Relaxed crystal structures

MnNi2ZnN (P4/mmm), relaxed in r2SCAN:
{"group": "P4/mmm", "cell": {"a": 3.833, "c": 7.503}, "sites": [["Mn", "2f", 0, 0.5, 0], ["Ni", "2e", 0, 0.5, 0.5], ["Ni", "2h", 0.5, 0.5, 0.2567], ["Zn", "2g", 0, 0, 0.2698], ["N", "1c", 0.5, 0.5, 0], ["N", "1d", 0.5, 0.5, 0.5]]}

MnNi8Zn3N3 (P4/mmm), relaxed in r2SCAN:
{"group": "P4/mmm", "cell": {"a": 3.751, "c": 11.219}, "sites": [["Mn", "1c", 0.5, 0.5, 0], ["Zn", "1a", 0, 0, 0], ["Zn", "2g", 0, 0, 0.3349], ["Ni", "4i", 0, 0.5, 0.1678], ["Ni", "2h", 0.5, 0.5, 0.3356], ["Ni", "2e", 0, 0.5, 0.5], ["N", "2h", 0.5, 0.5, 0.1701], ["N", "1d", 0.5, 0.5, 0.5]]}

MnNi8Zn3N3 (Pmmm), relaxed in r2SCAN:
{"group": "Pmmm", "cell": {"a": 3.756, "b": 3.748, "c": 11.237}, "sites": [["Mn", "1e", 0, 0.5, 0], ["Ni", "1b", 0.5, 0, 0], ["Ni", "2t", 0.5, 0.5, 0.1698], ["Ni", "2r", 0, 0.5, 0.3339], ["Ni", "2s", 0.5, 0, 0.3385], ["Ni", "1h", 0.5, 0.5, 0.5], ["Zn", "2q", 0, 0, 0.1763], ["Zn", "1c", 0, 0, 0.5], ["N", "1f", 0.5, 0.5, 0], ["N", "2t", 0.5, 0.5, 0.3345]]}

MnNi8Zn3N3 (Pmmm), relaxed in r2SCAN:
{"group": "Pmmm", "cell": {"a": 3.748, "b": 11.249, "c": 11.238}, "sites": [["Mn", "1a", 0, 0, 0], ["Mn", "2n", 0, 0.1686, 0.5], ["Ni", "1f", 0.5, 0.5, 0], ["Ni", "1g", 0, 0.5, 0.5], ["Ni", "2m", 0, 0.3355, 0], ["Ni", "2o", 0.5, 0.1687, 0], ["Ni", "2q", 0, 0, 0.3344], ["Ni", "2r", 0, 0.5, 0.1663], ["Ni", "2t", 0.5, 0.5, 0.3305], ["Ni", "4u", 0, 0.1662, 0.1662], ["Ni", "4u", 0, 0.3354, 0.3336], ["Ni", "4v", 0.5, 0.1699, 0.3333], ["Zn", "1d", 0.5, 0, 0.5], ["Zn", "2p", 0.5, 0.3415, 0.5], ["Zn", "2s", 0.5, 0, 0.1737], ["Zn", "4v", 0.5, 0.3342, 0.1662], ["N", "1e", 0, 0.5, 0], ["N", "2m", 0, 0.1699, 0], ["N", "2r", 0, 0.5, 0.3327], ["N", "4u", 0, 0.1676, 0.3308]]}

MnNi8Zn3N3 (Pmma), relaxed in r2SCAN:
{"group": "Pmma", "cell": {"a": 5.321, "b": 3.745, "c": 15.854}, "sites": [["Mn", "2a", 0, 0, 0], ["Ni", "4i", -0.0044, 0, 0.1699], ["Ni", "4i", 0.001, 0, 0.3352], ["Ni", "2c", 0, 0, 0.5], ["Ni", "2f", 0.25, 0.5, 0.0853], ["Ni", "2f", 0.25, 0.5, 0.7444], ["Ni", "2f", 0.25, 0.5, 0.4167], ["Zn", "2f", 0.25, 0.5, 0.9078], ["Zn", "2f", 0.25, 0.5, 0.252], ["Zn", "2f", 0.25, 0.5, 0.5818], ["N", "2e", 0.25, 0, 0.0869], ["N", "2e", 0.25, 0, 0.7472], ["N", "2e", 0.25, 0, 0.4176]]}
